Relaxed crystal structures

SnGeC (P-3m1), relaxed in r2SCAN:
{"group": "P-3m1", "cell": {"a": 4.273, "c": 25.532}, "sites": [["Sn", "2c", 0, 0, 0.1749], ["Sn", "2d", "1/3", "2/3", 0.2718], ["Sn", "2d", "1/3", "2/3", 0.585], ["Ge", "2c", 0, 0, 0.452], ["Ge", "2d", "1/3", "2/3", 0.6885], ["Ge", "2d", "1/3", "2/3", 0.86], ["C", "6g", 0.3333, 0, 0]]}

SnGeC (P-1), relaxed in r2SCAN:
{"group": "P-1", "cell": {"a": 4.287, "b": 4.287, "c": 100.639, "alpha": 89.24, "beta": 89.58, "gamma": 60}, "sites": [["Sn", "2i", 0.0024, 0.0268, 0.4081], ["Sn", "2i", 0.0051, 0.0579, 0.3022], ["Sn", "2i", 0.006, 0.8469, 0.9099], ["Sn", "2i", 0.0075, 0.0896, 0.1962], ["Sn", "2i", 0.3244, 0.2222, 0.8746], ["Sn", "2i", 0.3266, 0.2544, 0.7685], ["Sn", "2i", 0.3291, 0.2858, 0.6625], ["Sn", "2i", 0.3319, 0.3168, 0.5565], ["Sn", "2i", 0.3338, 0.3397, 0.4788], ["Sn", "2i", 0.3367, 0.3705, 0.3728], ["Sn", "2i", 0.3393, 0.4017, 0.2669], ["Sn", "2i", 0.3413, 0.4341, 0.1608], ["Ge", "2i", 0.0003, 0.0037, 0.4878], ["Ge", "2i", 0.0031, 0.0345, 0.3818], ["Ge", "2i", 0.0058, 0.0657, 0.2758], ["Ge", "2i", 0.0077, 0.0982, 0.1698], ["Ge", "2i", 0.326, 0.2464, 0.7948], ["Ge", "2i", 0.3284, 0.2781, 0.6888], ["Ge", "2i", 0.3311, 0.3092, 0.5829], ["Ge", "2i", 0.3346, 0.3472, 0.4525], ["Ge", "2i", 0.3374, 0.3782, 0.3465], ["Ge", "2i", 0.3394, 0.183, 0.9011], ["Ge", "2i", 0.3399, 0.4096, 0.2405], ["Ge", "2i", 0.3418, 0.4422, 0.1344], ["C", "2i", 0, 0.5065, 0.9824], ["C", "2i", 0.0001, 0.8398, 0.9824], ["C", "2i", 0.0016, 0.1832, 0.9475], ["C", "2i", 0.0016, 0.5165, 0.9475], ["C", "2i", 0.3317, 0.1502, 0.0525], ["C", "2i", 0.3317, 0.8168, 0.0525], ["C", "2i", 0.3334, 0.1732, 0.9824], ["C", "2i", 0.3333, 0.4935, 0.0176], ["C", "2i", 0.3333, 0.8268, 0.0176], ["C", "2i", 0.3334, 0.8398, 0.9824], ["C", "2i", 0.335, 0.5165, 0.9475], ["C", "2i", 0.335, 0.8498, 0.9475]]}

SnGeC (Cmmm), relaxed in r2SCAN:
{"group": "Cmmm", "cell": {"a": 192.568, "b": 4.271, "c": 4.334}, "sites": [["C", "4i", 0, 0.3338, 0], ["C", "8p", 0.0064, 0.1667, 0], ["C", "8p", 0.0127, 0.3331, 0], ["C", "8p", 0.0191, 0.1659, 0], ["C", "8p", 0.0255, 0.3335, 0], ["C", "8p", 0.0319, 0.1697, 0], ["C", "8p", 0.0383, 0.3361, 0], ["Ge", "4g", 0.0455, 0, 0], ["Sn", "4h", 0.0533, 0, 0.5], ["Ge", "4h", 0.0614, 0.5, 0.5], ["Sn", "4g", 0.0693, 0.5, 0], ["Ge", "4g", 0.0774, 0, 0], ["Sn", "4h", 0.0853, 0, 0.5], ["Ge", "4h", 0.0934, 0.5, 0.5], ["Sn", "4g", 0.1013, 0.5, 0], ["Ge", "4g", 0.1094, 0, 0], ["Sn", "4h", 0.1173, 0, 0.5], ["Ge", "4h", 0.1254, 0.5, 0.5], ["Sn", "4g", 0.1333, 0.5, 0], ["Ge", "4g", 0.1414, 0, 0], ["Sn", "4h", 0.1493, 0, 0.5], ["Ge", "4h", 0.1574, 0.5, 0.5], ["Sn", "4g", 0.1653, 0.5, 0], ["Ge", "4g", 0.1734, 0, 0], ["Sn", "4h", 0.1813, 0, 0.5], ["Ge", "4h", 0.1894, 0.5, 0.5], ["Sn", "4g", 0.1973, 0.5, 0], ["Ge", "4g", 0.2054, 0, 0], ["Sn", "4h", 0.2134, 0, 0.5], ["Ge", "4h", 0.2214, 0.5, 0.5], ["Sn", "4g", 0.2294, 0.5, 0], ["Ge", "4g", 0.2375, 0, 0], ["Sn", "4h", 0.2454, 0, 0.5]]}

SnGeC (P-3), relaxed in r2SCAN:
{"group": "P-3", "cell": {"a": 4.286, "c": 100.875}, "sites": [["Sn", "2c", 0, 0, 0.0141], ["Ge", "2d", "1/3", "2/3", 0.0231], ["Ge", "2d", "1/3", "2/3", 0.0475], ["Sn", "2d", "2/3", "1/3", 0.0565], ["Sn", "2d", "2/3", "1/3", 0.0847], ["Ge", "2c", 0, 0, 0.0937], ["Ge", "2c", 0, 0, 0.1181], ["Sn", "2d", "1/3", "2/3", 0.1271], ["Sn", "2d", "1/3", "2/3", 0.1553], ["Ge", "2d", "2/3", "1/3", 0.1643], ["Ge", "2d", "2/3", "1/3", 0.1886], ["Sn", "2c", 0, 0, 0.1977], ["Sn", "2c", 0, 0, 0.2258], ["Ge", "2d", "1/3", "2/3", 0.2349], ["Ge", "2d", "1/3", "2/3", 0.2592], ["Sn", "2d", "2/3", "1/3", 0.2683], ["Sn", "2d", "2/3", "1/3", 0.2965], ["Ge", "2c", 0, 0, 0.3055], ["Ge", "2c", 0, 0, 0.3299], ["Sn", "2d", "1/3", "2/3", 0.339], ["Sn", "2d", "1/3", "2/3", 0.3672], ["Ge", "2d", "2/3", "1/3", 0.3763], ["Ge", "2d", "2/3", "1/3", 0.4009], ["Sn", "2c", 0, 0, 0.41], ["C", "2c", 0, 0, 0.4476], ["C", "2d", "1/3", "2/3", 0.4476], ["C", "2d", "2/3", "1/3", 0.4476], ["C", "6g", 0.6666, 0, 0.4476], ["C", "2c", 0, 0, 0.4825], ["C", "2d", "1/3", "2/3", 0.4825], ["C", "2d", "2/3", "1/3", 0.4825], ["C", "6g", 0.3333, 0, 0.4825]]}

SnGeC (P-3m1), relaxed in r2SCAN:
{"group": "P-3m1", "cell": {"a": 3.238, "c": 11.927}, "sites": [["Ge", "2c", 0, 0, 0.1047], ["C", "2d", "1/3", "2/3", 0.1589], ["Sn", "2d", "1/3", "2/3", 0.3464]]}

SnGeC (P-3), relaxed in r2SCAN:
{"group": "P-3", "cell": {"a": 4.287, "c": 100.618}, "sites": [["Ge", "2c", 0, 0, 0.0122], ["Sn", "2d", "1/3", "2/3", 0.0212], ["Ge", "2d", "1/3", "2/3", 0.0475], ["Sn", "2d", "2/3", "1/3", 0.0565], ["Ge", "2d", "2/3", "1/3", 0.0829], ["Sn", "2c", 0, 0, 0.0919], ["Ge", "2c", 0, 0, 0.1182], ["Sn", "2d", "1/3", "2/3", 0.1272], ["Ge", "2d", "1/3", "2/3", 0.1535], ["Sn", "2d", "2/3", "1/3", 0.1625], ["Ge", "2d", "2/3", "1/3", 0.1889], ["Sn", "2c", 0, 0, 0.1978], ["Ge", "2c", 0, 0, 0.2242], ["Sn", "2d", "1/3", "2/3", 0.2332], ["Ge", "2d", "1/3", "2/3", 0.2595], ["Sn", "2d", "2/3", "1/3", 0.2685], ["Ge", "2d", "2/3", "1/3", 0.2949], ["Sn", "2c", 0, 0, 0.3039], ["Ge", "2c", 0, 0, 0.3302], ["Sn", "2d", "1/3", "2/3", 0.3392], ["Ge", "2d", "1/3", "2/3", 0.3656], ["Sn", "2d", "2/3", "1/3", 0.3746], ["Ge", "2d", "2/3", "1/3", 0.4011], ["Sn", "2c", 0, 0, 0.4099], ["C", "6g", 0.3334, 0, 0.4476], ["C", "6g", 0.6666, 0, 0.4476], ["C", "2c", 0, 0, 0.4825], ["C", "2d", "1/3", "2/3", 0.4825], ["C", "2d", "2/3", "1/3", 0.4825], ["C", "6g", 0.3333, 0, 0.4825]]}

SnGeC (Cmmm), relaxed in r2SCAN:
{"group": "Cmmm", "cell": {"a": 103.96, "b": 4.259, "c": 4.337}, "sites": [["C", "4i", 0, 0.1655, 0], ["C", "8p", 0.0118, 0.3333, 0], ["C", "8p", 0.0237, 0.1695, 0], ["C", "8p", 0.0356, 0.3361, 0], ["Ge", "4g", 0.0488, 0, 0], ["Sn", "4h", 0.0634, 0, 0.5], ["Ge", "4h", 0.0783, 0.5, 0.5], ["Sn", "4g", 0.093, 0.5, 0], ["Ge", "4g", 0.108, 0, 0], ["Sn", "4h", 0.1227, 0, 0.5], ["Ge", "4h", 0.1376, 0.5, 0.5], ["Sn", "4g", 0.1523, 0.5, 0], ["Ge", "4g", 0.1673, 0, 0], ["Sn", "4h", 0.182, 0, 0.5], ["Ge", "4h", 0.1971, 0.5, 0.5], ["Sn", "4g", 0.2117, 0.5, 0], ["Ge", "4g", 0.2268, 0, 0], ["Sn", "4h", 0.2414, 0, 0.5]]}
